Relaxed structures from a DFT study of HBr adsorbed on hydroxylated β-Ga2O3(010), with 5.8 terminal OH and 5.8 bridging OH per nm²

They can include metastable forms and reference structures, such as a clean host or a free molecule. Learned potentials proposed many of the starting structures, and made any amorphous part.

A slab (BrGa48H33O88), relaxed in r2SCAN+rVV10 with the first 64 atoms held:
170
Lattice="11.595 0 0 -2.9132 11.8541 0 0 0 29" pbc="T T F"
H 0.086 2.013 5
H 5.877 2.017 5.003
H 3.481 5.823 5.08
H 9.279 5.826 5.08
H 0.776 6.104 5.14
H 6.575 6.106 5.142
H 3.143 9.469 5.338
H 8.938 9.467 5.337
O 2.661 6.245 5.365
O 8.458 6.245 5.366
O -0.102 5.953 5.536
O 5.697 5.956 5.538
O 2.764 10.25 5.752
O 8.56 10.249 5.751
O -0.211 1.915 5.909
O 5.583 1.913 5.912
H -0.789 7.461 6.334
H 5.008 7.463 6.335
H 4.661 0.448 6.402
H 10.461 0.448 6.402
H -1.98 11.414 6.382
H 3.818 11.414 6.382
H 4.384 3.201 6.571
H 10.173 3.206 6.567
Ga 0.117 4.928 7.009
Ga 5.914 4.929 7.009
Ga 2.827 6.977 6.999
Ga 8.624 6.977 7
O 1.466 0.061 7.066
O 7.263 0.061 7.067
O -1.32 7.886 7.054
O 4.476 7.888 7.054
O 1.3 11.826 7.138
O 7.098 11.827 7.137
O 1.547 3.789 7.156
O 7.344 3.789 7.156
O 4.306 3.982 7.152
O 10.102 3.982 7.155
O 1.374 8.075 7.207
O 7.172 8.075 7.207
Ga 1.709 9.922 7.244
Ga 7.506 9.922 7.244
Ga 1.116 1.959 7.26
Ga 6.912 1.959 7.261
Ga 2.921 4.041 8.534
Ga 8.717 4.042 8.535
Ga 4.236 1.048 8.644
Ga 10.034 1.049 8.644
O 2.686 2.036 8.598
O 8.483 2.036 8.598
O 0.06 5.902 8.586
O 5.857 5.903 8.587
O 2.857 5.961 8.554
O 8.654 5.961 8.554
Ga -0.029 7.827 8.558
Ga 5.768 7.827 8.558
O 0.17 9.835 8.603
O 5.967 9.835 8.604
Ga -1.381 10.825 8.586
Ga 4.416 10.825 8.587
O 2.834 9.941 8.747
O 8.632 9.941 8.747
O 0.025 1.931 8.768
O 5.823 1.93 8.769
O 4.152 3.983 10.05
O 9.947 3.977 10.048
O -1.292 7.889 10.037
O 4.508 7.874 10.044
O 1.541 3.849 10.133
O 7.34 3.848 10.133
Ga -0.037 4.837 10.067
Ga 5.765 4.843 10.076
Ga 2.895 7.005 10.067
Ga 8.7 7.006 10.069
O 1.331 8.019 10.135
O 7.127 8.008 10.143
O 10.073 0.044 10.187
O 4.277 0.053 10.191
Ga 1.33 1.87 10.22
Ga 7.126 1.87 10.218
Ga 1.549 9.997 10.212
Ga 7.346 9.988 10.214
O -1.405 11.814 10.156
O 4.397 11.813 10.158
Ga 2.984 4.048 11.563
Ga 8.782 4.046 11.566
O 0.043 5.909 11.562
O 5.85 5.887 11.594
O 2.807 5.966 11.585
O 8.618 5.964 11.585
Ga -0.124 7.828 11.562
Ga 5.674 7.804 11.569
O 0.092 9.814 11.643
Ga 4.352 1.071 11.734
Ga 10.154 1.059 11.731
O 0.173 1.921 11.741
O 5.97 1.932 11.746
O 2.775 2.065 11.655
O 8.577 2.055 11.655
O 5.892 9.786 11.651
O 2.708 9.943 11.745
O 8.501 9.929 11.749
Ga -1.485 10.81 11.71
Ga 4.326 10.804 11.708
O 4.267 4.022 13.02
O 10.088 4.008 13.002
O 4.394 7.833 13.026
O -1.42 7.864 13.011
Ga 0.072 4.904 13.082
Ga 5.877 4.859 13.113
Ga 2.788 6.984 13.115
Ga 8.606 6.953 13.13
O 1.234 7.967 13.139
O 10.066 0.022 13.248
Ga 7.234 1.889 13.238
O 1.621 3.912 13.175
O 7.453 3.914 13.165
O 7.04 7.922 13.192
Ga 1.439 9.978 13.228
Ga 7.242 9.951 13.24
O 4.282 0.056 13.267
Ga 1.409 1.889 13.257
O -1.433 11.823 13.258
O 4.376 11.82 13.253
Ga 3.151 4.011 14.518
Ga 9.022 3.987 14.538
Ga 5.505 7.833 14.538
Ga -0.304 7.865 14.523
O 5.838 2.033 14.617
O 2.783 2.162 14.614
O 8.593 2.154 14.625
O 2.813 5.936 14.649
O 0.101 5.978 14.59
O 0.046 9.706 14.588
O 5.838 9.688 14.586
O 0.032 1.942 14.651
O 5.871 5.881 14.684
O 8.662 5.893 14.673
O 2.741 9.881 14.729
Ga 10.015 1.009 14.817
Ga 4.235 1.072 14.828
O 8.541 9.903 14.751
Ga -1.4 10.813 14.812
Ga 4.391 10.795 14.8
H -0.057 2.744 15.207
H 5.234 5.417 15.305
H -0.336 5.468 15.316
H 3.333 6.427 15.342
H 9.2 6.413 15.349
H 6.168 2.412 15.443
H 2.21 10.292 15.449
H 8.005 10.321 15.469
O 10.423 4.038 15.818
O 4.331 4.143 15.954
O -1.371 7.526 16.008
O 4.467 7.524 16.041
H 6.94 5.237 16.224
O 4.486 0.038 16.288
O 7.3 11.829 16.283
H -1.774 8.3 16.41
O -1.201 11.549 16.439
O 4.515 11.564 16.421
H 4.117 8.318 16.456
H 0.914 0.153 16.727
H 10.112 4.068 16.727
H 0.701 11.737 16.695
H 6.427 11.685 16.687
H 3.645 11.845 16.736
H 3.949 4.372 16.806
Br 7.342 4.288 17.24

A slab (BrGa48H33O88), relaxed in r2SCAN+rVV10 with the first 64 atoms held:
170
Lattice="11.595 0 0 -2.9132 11.8541 0 0 0 29" pbc="T T F"
H 0.086 2.013 5
H 5.877 2.017 5.003
H 3.481 5.823 5.08
H 9.279 5.826 5.08
H 0.776 6.104 5.14
H 6.575 6.106 5.142
H 3.143 9.469 5.338
H 8.938 9.467 5.337
O 2.661 6.245 5.365
O 8.458 6.245 5.366
O -0.102 5.953 5.536
O 5.697 5.956 5.538
O 2.764 10.25 5.752
O 8.56 10.249 5.751
O -0.211 1.915 5.909
O 5.583 1.913 5.912
H -0.789 7.461 6.334
H 5.008 7.463 6.335
H 4.661 0.448 6.402
H 10.461 0.448 6.402
H -1.98 11.414 6.382
H 3.818 11.414 6.382
H 4.384 3.201 6.571
H 10.173 3.206 6.567
Ga 0.117 4.928 7.009
Ga 5.914 4.929 7.009
Ga 2.827 6.977 6.999
Ga 8.624 6.977 7
O 1.466 0.061 7.066
O 7.263 0.061 7.067
O -1.32 7.886 7.054
O 4.476 7.888 7.054
O 1.3 11.826 7.138
O 7.098 11.827 7.137
O 1.547 3.789 7.156
O 7.344 3.789 7.156
O 4.306 3.982 7.152
O 10.102 3.982 7.155
O 1.374 8.075 7.207
O 7.172 8.075 7.207
Ga 1.709 9.922 7.244
Ga 7.506 9.922 7.244
Ga 1.116 1.959 7.26
Ga 6.912 1.959 7.261
Ga 2.921 4.041 8.534
Ga 8.717 4.042 8.535
Ga 4.236 1.048 8.644
Ga 10.034 1.049 8.644
O 2.686 2.036 8.598
O 8.483 2.036 8.598
O 0.06 5.902 8.586
O 5.857 5.903 8.587
O 2.857 5.961 8.554
O 8.654 5.961 8.554
Ga -0.029 7.827 8.558
Ga 5.768 7.827 8.558
O 0.17 9.835 8.603
O 5.967 9.835 8.604
Ga -1.381 10.825 8.586
Ga 4.416 10.825 8.587
O 2.834 9.941 8.747
O 8.632 9.941 8.747
O 0.025 1.931 8.768
O 5.823 1.93 8.769
O 4.151 3.979 10.047
O 9.947 3.979 10.049
O -1.293 7.88 10.04
O 4.504 7.879 10.04
O 1.542 3.847 10.133
O 7.34 3.848 10.134
Ga -0.036 4.837 10.068
Ga 5.763 4.839 10.07
Ga 2.897 7.003 10.072
Ga 8.695 7.002 10.075
O 1.33 8.015 10.138
O 7.127 8.012 10.14
O 4.276 0.049 10.189
O 10.073 0.047 10.187
Ga 1.33 1.868 10.22
Ga 7.128 1.869 10.22
Ga 1.55 9.993 10.213
Ga 7.347 9.991 10.213
O -1.402 11.814 10.157
O 4.397 11.814 10.158
Ga 2.984 4.043 11.56
Ga 8.782 4.043 11.565
O 0.048 5.904 11.566
O 5.846 5.9 11.575
O 2.814 5.96 11.591
O 8.611 5.961 11.595
Ga -0.127 7.82 11.564
Ga 5.671 7.816 11.565
O 0.091 9.801 11.647
O 5.889 9.796 11.649
Ga 4.355 1.066 11.732
Ga 10.151 1.063 11.73
O 0.172 1.922 11.742
O 5.971 1.925 11.742
O 2.776 2.06 11.658
O 8.575 2.06 11.659
O 2.709 9.942 11.746
O 8.505 9.935 11.746
Ga -1.479 10.811 11.712
Ga 4.322 10.812 11.714
O 4.287 4.008 13.002
O 10.087 4.011 13.004
O -1.415 7.846 13.021
O 4.385 7.846 13.02
Ga 0.079 4.896 13.086
Ga 5.878 4.886 13.094
Ga 2.799 6.962 13.134
Ga 8.599 6.952 13.144
O 10.063 0.024 13.246
O 1.633 3.909 13.171
O 7.438 3.91 13.175
O 1.246 7.95 13.157
O 7.043 7.94 13.171
Ga 1.444 9.96 13.23
Ga 7.242 9.953 13.232
O 4.268 0.033 13.253
Ga 1.408 1.892 13.258
Ga 7.214 1.898 13.255
O -1.436 11.824 13.263
O 4.363 11.829 13.263
Ga 3.194 3.995 14.51
Ga 9.012 3.994 14.53
Ga 5.5 7.849 14.531
Ga -0.297 7.851 14.53
O 0.029 1.955 14.647
O 5.819 1.978 14.631
O 2.78 2.16 14.63
O 8.592 2.158 14.629
O 5.898 5.945 14.619
O 0.115 5.961 14.603
O 0.045 9.696 14.586
O 5.838 9.698 14.587
O 2.855 5.895 14.67
O 8.659 5.886 14.688
O 2.743 9.889 14.741
O 8.538 9.893 14.744
Ga 4.214 1.03 14.816
Ga 10.016 1.014 14.811
Ga -1.404 10.8 14.808
Ga 4.392 10.805 14.809
H 5.777 2.75 15.224
H -0.069 2.759 15.196
H -0.33 5.463 15.33
H 5.44 5.468 15.349
H 3.388 6.39 15.357
H 9.194 6.395 15.366
H 2.206 10.305 15.457
H 8.004 10.306 15.464
O 10.396 4.04 15.83
O 4.486 4.057 15.88
O -1.349 7.521 16.026
O 4.455 7.525 16.031
O 4.444 0.007 16.287
O 7.309 11.849 16.287
H -1.738 8.304 16.426
H 4.055 8.309 16.417
O -1.232 11.528 16.443
O 4.531 11.57 16.432
H 0.868 0.112 16.724
H 6.588 0.055 16.725
H 10.095 3.974 16.741
H 0.655 11.698 16.682
H 6.435 11.698 16.687
H 4.181 3.903 16.777
Br 7.473 3.309 17.438
H 7.087 4.506 18.107

A slab (BrGa48H33O88), relaxed in r2SCAN+rVV10 with the first 64 atoms held:
170
Lattice="11.595 0 0 -2.9132 11.8541 0 0 0 29" pbc="T T F"
H 0.086 2.013 5
H 5.877 2.017 5.003
H 3.481 5.823 5.08
H 9.279 5.826 5.08
H 0.776 6.104 5.14
H 6.575 6.106 5.142
H 3.143 9.469 5.338
H 8.938 9.467 5.337
O 2.661 6.245 5.365
O 8.458 6.245 5.366
O -0.102 5.953 5.536
O 5.697 5.956 5.538
O 2.764 10.25 5.752
O 8.56 10.249 5.751
O -0.211 1.915 5.909
O 5.583 1.913 5.912
H -0.789 7.461 6.334
H 5.008 7.463 6.335
H 4.661 0.448 6.402
H 10.461 0.448 6.402
H -1.98 11.414 6.382
H 3.818 11.414 6.382
H 4.384 3.201 6.571
H 10.173 3.206 6.567
Ga 0.117 4.928 7.009
Ga 5.914 4.929 7.009
Ga 2.827 6.977 6.999
Ga 8.624 6.977 7
O 1.466 0.061 7.066
O 7.263 0.061 7.067
O -1.32 7.886 7.054
O 4.476 7.888 7.054
O 1.3 11.826 7.138
O 7.098 11.827 7.137
O 1.547 3.789 7.156
O 7.344 3.789 7.156
O 4.306 3.982 7.152
O 10.102 3.982 7.155
O 1.374 8.075 7.207
O 7.172 8.075 7.207
Ga 1.709 9.922 7.244
Ga 7.506 9.922 7.244
Ga 1.116 1.959 7.26
Ga 6.912 1.959 7.261
Ga 2.921 4.041 8.534
Ga 8.717 4.042 8.535
Ga 4.236 1.048 8.644
Ga 10.034 1.049 8.644
O 2.686 2.036 8.598
O 8.483 2.036 8.598
O 0.06 5.902 8.586
O 5.857 5.903 8.587
O 2.857 5.961 8.554
O 8.654 5.961 8.554
Ga -0.029 7.827 8.558
Ga 5.768 7.827 8.558
O 0.17 9.835 8.603
O 5.967 9.835 8.604
Ga -1.381 10.825 8.586
Ga 4.416 10.825 8.587
O 2.834 9.941 8.747
O 8.632 9.941 8.747
O 0.025 1.931 8.768
O 5.823 1.93 8.769
O 4.152 3.977 10.046
O 9.947 3.979 10.048
O -1.293 7.88 10.039
O 4.504 7.883 10.039
O 1.542 3.846 10.131
O 7.338 3.847 10.134
Ga -0.035 4.837 10.068
Ga 5.762 4.839 10.069
Ga 2.898 7.004 10.071
Ga 8.695 7.003 10.074
O 1.331 8.015 10.139
O 7.127 8.016 10.141
O 4.276 0.048 10.188
O 10.072 0.047 10.187
Ga 1.33 1.868 10.219
Ga 7.128 1.868 10.221
Ga 1.549 9.992 10.213
Ga 7.349 9.993 10.213
O -1.401 11.813 10.156
O 4.397 11.812 10.159
Ga 2.985 4.041 11.56
Ga 8.782 4.043 11.562
O 0.05 5.903 11.568
O 5.846 5.905 11.57
O 2.817 5.959 11.587
O 8.609 5.96 11.592
Ga -0.127 7.819 11.566
Ga 5.67 7.821 11.565
O 0.091 9.8 11.648
Ga 4.354 1.061 11.734
Ga 10.151 1.062 11.732
O 0.172 1.92 11.74
O 5.973 1.915 11.745
O 2.779 2.059 11.656
O 8.574 2.058 11.66
O 5.888 9.801 11.66
O 2.707 9.943 11.748
O 8.504 9.943 11.746
Ga -1.477 10.813 11.713
Ga 4.319 10.815 11.716
O 4.296 4.004 12.997
O 10.091 4.008 13
O -1.419 7.846 13.016
O 4.379 7.849 13.015
Ga 0.084 4.893 13.087
Ga 5.88 4.894 13.088
Ga 2.795 6.953 13.133
Ga 8.593 6.955 13.14
O 1.638 3.907 13.161
O 7.434 3.91 13.168
O 1.244 7.944 13.16
O 7.038 7.947 13.169
Ga 1.443 9.954 13.233
Ga 7.243 9.956 13.234
O 4.268 0.03 13.257
O 10.058 0.029 13.254
Ga 1.414 1.898 13.254
Ga 7.209 1.897 13.26
O -1.428 11.832 13.259
O 4.367 11.823 13.272
Ga 3.214 3.994 14.512
Ga 9.01 3.999 14.516
Ga -0.311 7.849 14.532
Ga 5.486 7.834 14.531
O 0.025 1.972 14.635
O 5.822 1.965 14.645
O 2.786 2.167 14.632
O 8.579 2.169 14.634
O 5.899 5.949 14.618
O 0.106 5.954 14.608
O 0.044 9.691 14.585
O 5.845 9.683 14.63
O 2.847 5.876 14.663
O 8.651 5.885 14.676
O 2.737 9.893 14.75
O 8.552 9.905 14.721
Ga 4.211 1.026 14.822
Ga 10.011 1.033 14.812
Ga -1.391 10.809 14.807
Ga 4.389 10.799 14.815
H -0.03 2.746 15.226
H 5.767 2.742 15.232
H -0.352 5.465 15.333
H 5.441 5.452 15.339
H 3.377 6.405 15.343
H 9.186 6.403 15.357
H 2.201 10.326 15.46
H 8.034 10.306 15.456
O 4.54 4.044 15.866
O 10.337 4.041 15.866
O -1.378 7.502 16.009
O 4.354 7.515 15.977
O 10.222 0.012 16.286
H 3.893 8.288 16.316
O 1.53 11.841 16.281
H -1.844 8.252 16.393
O -1.23 11.555 16.432
O 4.566 11.51 16.458
H 0.854 0.093 16.732
H 0.658 11.686 16.688
H 6.435 11.761 16.703
H 6.653 0.05 16.765
H 4.239 4.054 16.778
H 10.036 4.053 16.778
H 6.51 9.384 16.756
Br 7.236 8.563 17.68

A slab (BrGa48H33O88), relaxed in r2SCAN+rVV10 with the first 64 atoms held:
170
Lattice="11.595 0 0 -2.9132 11.8541 0 0 0 29" pbc="T T F"
H 0.086 2.013 5
H 5.877 2.017 5.003
H 3.481 5.823 5.08
H 9.279 5.826 5.08
H 0.776 6.104 5.14
H 6.575 6.106 5.142
H 3.143 9.469 5.338
H 8.938 9.467 5.337
O 2.661 6.245 5.365
O 8.458 6.245 5.366
O -0.102 5.953 5.536
O 5.697 5.956 5.538
O 2.764 10.25 5.752
O 8.56 10.249 5.751
O -0.211 1.915 5.909
O 5.583 1.913 5.912
H -0.789 7.461 6.334
H 5.008 7.463 6.335
H 4.661 0.448 6.402
H 10.461 0.448 6.402
H -1.98 11.414 6.382
H 3.818 11.414 6.382
H 4.384 3.201 6.571
H 10.173 3.206 6.567
Ga 0.117 4.928 7.009
Ga 5.914 4.929 7.009
Ga 2.827 6.977 6.999
Ga 8.624 6.977 7
O 1.466 0.061 7.066
O 7.263 0.061 7.067
O -1.32 7.886 7.054
O 4.476 7.888 7.054
O 1.3 11.826 7.138
O 7.098 11.827 7.137
O 1.547 3.789 7.156
O 7.344 3.789 7.156
O 4.306 3.982 7.152
O 10.102 3.982 7.155
O 1.374 8.075 7.207
O 7.172 8.075 7.207
Ga 1.709 9.922 7.244
Ga 7.506 9.922 7.244
Ga 1.116 1.959 7.26
Ga 6.912 1.959 7.261
Ga 2.921 4.041 8.534
Ga 8.717 4.042 8.535
Ga 4.236 1.048 8.644
Ga 10.034 1.049 8.644
O 2.686 2.036 8.598
O 8.483 2.036 8.598
O 0.06 5.902 8.586
O 5.857 5.903 8.587
O 2.857 5.961 8.554
O 8.654 5.961 8.554
Ga -0.029 7.827 8.558
Ga 5.768 7.827 8.558
O 0.17 9.835 8.603
O 5.967 9.835 8.604
Ga -1.381 10.825 8.586
Ga 4.416 10.825 8.587
O 2.834 9.941 8.747
O 8.632 9.941 8.747
O 0.025 1.931 8.768
O 5.823 1.93 8.769
O 4.15 3.978 10.046
O 9.947 3.979 10.048
O -1.294 7.88 10.04
O 4.504 7.881 10.04
O 1.541 3.847 10.132
O 7.339 3.847 10.133
Ga -0.035 4.838 10.068
Ga 5.762 4.837 10.067
Ga 2.897 7.002 10.074
Ga 8.695 7.002 10.074
O 1.33 8.014 10.139
O 7.128 8.015 10.141
O 4.276 0.048 10.188
O 10.073 0.047 10.188
Ga 1.329 1.868 10.22
Ga 7.129 1.867 10.22
Ga 1.549 9.992 10.213
Ga 7.348 9.992 10.214
O -1.402 11.813 10.158
O 4.397 11.813 10.158
Ga 2.983 4.043 11.56
Ga 8.783 4.041 11.562
O 0.048 5.903 11.567
O 5.848 5.903 11.565
O 2.816 5.961 11.594
O 8.612 5.96 11.594
Ga -0.127 7.819 11.565
Ga 5.67 7.819 11.566
O 0.09 9.799 11.649
Ga 4.354 1.066 11.73
Ga 10.151 1.061 11.733
O 0.172 1.921 11.743
O 5.972 1.921 11.743
O 2.776 2.06 11.657
O 8.575 2.058 11.659
O 5.888 9.799 11.652
O 2.707 9.94 11.746
O 8.504 9.942 11.748
Ga -1.478 10.814 11.715
Ga 4.319 10.812 11.714
O 4.294 4.004 12.996
O 10.092 4.007 13.001
O -1.413 7.843 13.023
O 4.385 7.843 13.023
Ga 0.083 4.894 13.086
Ga 5.882 4.888 13.079
Ga 2.8 6.956 13.141
Ga 8.597 6.957 13.14
O 4.262 0.033 13.25
O 1.638 3.912 13.165
O 7.439 3.907 13.167
O 1.245 7.942 13.163
O 7.044 7.946 13.165
Ga 1.442 9.96 13.231
Ga 7.24 9.956 13.236
O 10.06 0.029 13.255
Ga 1.409 1.896 13.258
Ga 7.208 1.893 13.26
O -1.436 11.828 13.266
O 4.361 11.824 13.267
Ga 3.213 3.997 14.511
Ga 9.01 3.993 14.514
Ga -0.293 7.849 14.531
Ga 5.501 7.844 14.534
O 0.02 1.967 14.641
O 5.821 1.965 14.644
O 2.779 2.17 14.631
O 8.58 2.164 14.636
O 0.111 5.949 14.611
O 5.918 5.945 14.598
O 0.042 9.696 14.585
O 5.837 9.691 14.598
O 2.863 5.886 14.679
O 8.661 5.887 14.679
O 2.741 9.882 14.73
O 8.537 9.89 14.742
Ga 4.205 1.026 14.814
Ga 10.007 1.022 14.82
Ga -1.405 10.8 14.812
Ga 4.388 10.792 14.81
H -0.041 2.746 15.224
H 5.743 2.756 15.211
H -0.345 5.464 15.338
H 5.465 5.465 15.331
H 3.408 6.393 15.359
H 9.194 6.393 15.361
H 2.212 10.262 15.468
H 8.004 10.3 15.464
O 4.544 4.035 15.859
O 10.331 4.041 15.87
O -1.342 7.519 16.028
O 4.46 7.469 16.02
O 4.432 0.016 16.287
O 10.231 -0.001 16.29
H -1.73 8.301 16.431
O -1.25 11.529 16.447
O 4.537 11.563 16.432
H 4.096 8.213 16.514
H 6.662 0.228 16.64
H 0.833 0.077 16.733
H 0.65 11.707 16.693
H 6.443 11.702 16.688
H 4.247 3.996 16.772
H 10.027 4.007 16.78
Br 3.089 9.613 18.414
H 2.467 8.565 19.148

A slab (BrGa48H33O88), relaxed in r2SCAN+rVV10 with the first 64 atoms held:
170
Lattice="11.595 0 0 -2.9132 11.8541 0 0 0 29" pbc="T T F"
H 0.086 2.013 5
H 5.877 2.017 5.003
H 3.481 5.823 5.08
H 9.279 5.826 5.08
H 0.776 6.104 5.14
H 6.575 6.106 5.142
H 3.143 9.469 5.338
H 8.938 9.467 5.337
O 2.661 6.245 5.365
O 8.458 6.245 5.366
O -0.102 5.953 5.536
O 5.697 5.956 5.538
O 2.764 10.25 5.752
O 8.56 10.249 5.751
O -0.211 1.915 5.909
O 5.583 1.913 5.912
H -0.789 7.461 6.334
H 5.008 7.463 6.335
H 4.661 0.448 6.402
H 10.461 0.448 6.402
H -1.98 11.414 6.382
H 3.818 11.414 6.382
H 4.384 3.201 6.571
H 10.173 3.206 6.567
Ga 0.117 4.928 7.009
Ga 5.914 4.929 7.009
Ga 2.827 6.977 6.999
Ga 8.624 6.977 7
O 1.466 0.061 7.066
O 7.263 0.061 7.067
O -1.32 7.886 7.054
O 4.476 7.888 7.054
O 1.3 11.826 7.138
O 7.098 11.827 7.137
O 1.547 3.789 7.156
O 7.344 3.789 7.156
O 4.306 3.982 7.152
O 10.102 3.982 7.155
O 1.374 8.075 7.207
O 7.172 8.075 7.207
Ga 1.709 9.922 7.244
Ga 7.506 9.922 7.244
Ga 1.116 1.959 7.26
Ga 6.912 1.959 7.261
Ga 2.921 4.041 8.534
Ga 8.717 4.042 8.535
Ga 4.236 1.048 8.644
Ga 10.034 1.049 8.644
O 2.686 2.036 8.598
O 8.483 2.036 8.598
O 0.06 5.902 8.586
O 5.857 5.903 8.587
O 2.857 5.961 8.554
O 8.654 5.961 8.554
Ga -0.029 7.827 8.558
Ga 5.768 7.827 8.558
O 0.17 9.835 8.603
O 5.967 9.835 8.604
Ga -1.381 10.825 8.586
Ga 4.416 10.825 8.587
O 2.834 9.941 8.747
O 8.632 9.941 8.747
O 0.025 1.931 8.768
O 5.823 1.93 8.769
O 9.949 3.974 10.047
O -1.291 7.881 10.041
O 4.508 7.879 10.041
O 1.545 3.848 10.133
O 7.335 3.849 10.133
O 4.144 3.983 10.066
Ga -0.029 4.832 10.063
Ga 5.755 4.844 10.078
Ga 2.902 7 10.072
Ga 8.696 7.008 10.064
O 1.332 8.01 10.134
O 7.127 8.014 10.139
O 4.279 0.045 10.185
O 10.072 0.052 10.19
Ga 1.333 1.876 10.216
Ga 7.119 1.872 10.223
Ga 1.552 9.99 10.213
Ga 7.345 9.994 10.211
O -1.404 11.817 10.153
O 4.397 11.82 10.157
Ga 8.773 4.045 11.547
O 2.779 2.052 11.642
Ga 2.992 4.046 11.609
O 0.036 5.89 11.568
O 5.835 5.895 11.588
O 2.811 5.968 11.591
O 8.602 5.957 11.577
Ga -0.113 7.809 11.56
Ga 5.674 7.819 11.568
O 0.094 9.79 11.641
O 5.894 9.812 11.645
Ga 4.355 1.06 11.73
Ga 10.148 1.071 11.73
O 0.167 1.934 11.743
O 5.965 1.933 11.749
O 8.57 2.071 11.672
O 2.719 9.936 11.738
O 8.507 9.937 11.742
Ga -1.472 10.801 11.698
Ga 4.323 10.819 11.713
O 10.062 4.028 13.021
O -1.403 7.813 13.022
O 4.391 7.87 13.017
O 4.224 4.029 13.091
Ga 0.085 4.853 13.073
Ga 5.813 4.891 13.119
Ga 2.815 6.97 13.127
Ga 8.582 6.97 13.105
O 1.258 7.964 13.149
O 7.042 7.96 13.145
O 4.286 0.009 13.235
Ga 1.444 1.883 13.222
O 1.635 3.898 13.161
O 7.398 3.918 13.188
Ga 1.459 9.951 13.23
Ga 7.243 9.969 13.225
O -1.428 11.809 13.244
O 10.076 0.052 13.262
Ga 7.204 1.9 13.272
O 4.381 11.838 13.264
Ga 8.922 4.039 14.477
Ga -0.288 7.849 14.517
Ga 5.497 7.865 14.536
O 0.051 2.038 14.648
O 2.814 2.102 14.567
O 0.099 5.938 14.582
O 5.917 5.983 14.615
O 0.04 9.684 14.595
O 5.855 9.708 14.585
O 5.854 1.944 14.672
O 8.634 2.208 14.652
Ga 3.112 3.982 14.689
O 8.651 5.921 14.661
O 2.854 5.951 14.68
O 2.752 9.904 14.745
O 8.549 9.871 14.73
Ga 4.241 0.999 14.804
Ga 10.053 1.049 14.823
Ga -1.403 10.802 14.8
Ga 4.404 10.808 14.812
H 5.7 2.771 15.187
H 0.776 5.658 15.227
H 5.466 5.477 15.338
H 9.203 6.467 15.309
H 3.373 6.461 15.371
H 0.569 2.138 15.468
H 2.216 10.327 15.463
H 8.014 10.273 15.452
O 4.653 4.026 15.818
O -1.342 7.442 16.018
O 4.452 7.552 16.034
O 9.94 4.231 16.232
O 10.287 0.03 16.294
H -0.761 3.822 16.32
O 1.523 11.808 16.263
H 10.123 5.169 16.424
O -1.284 11.606 16.402
O 4.618 11.56 16.429
H -1.721 8.197 16.479
H 4.089 8.33 16.466
H 6.741 0.174 16.72
H 4.408 3.994 16.749
H 0.657 11.689 16.688
H 6.497 11.734 16.693
Br 1.506 4.004 16.794
H -2.156 11.823 16.759
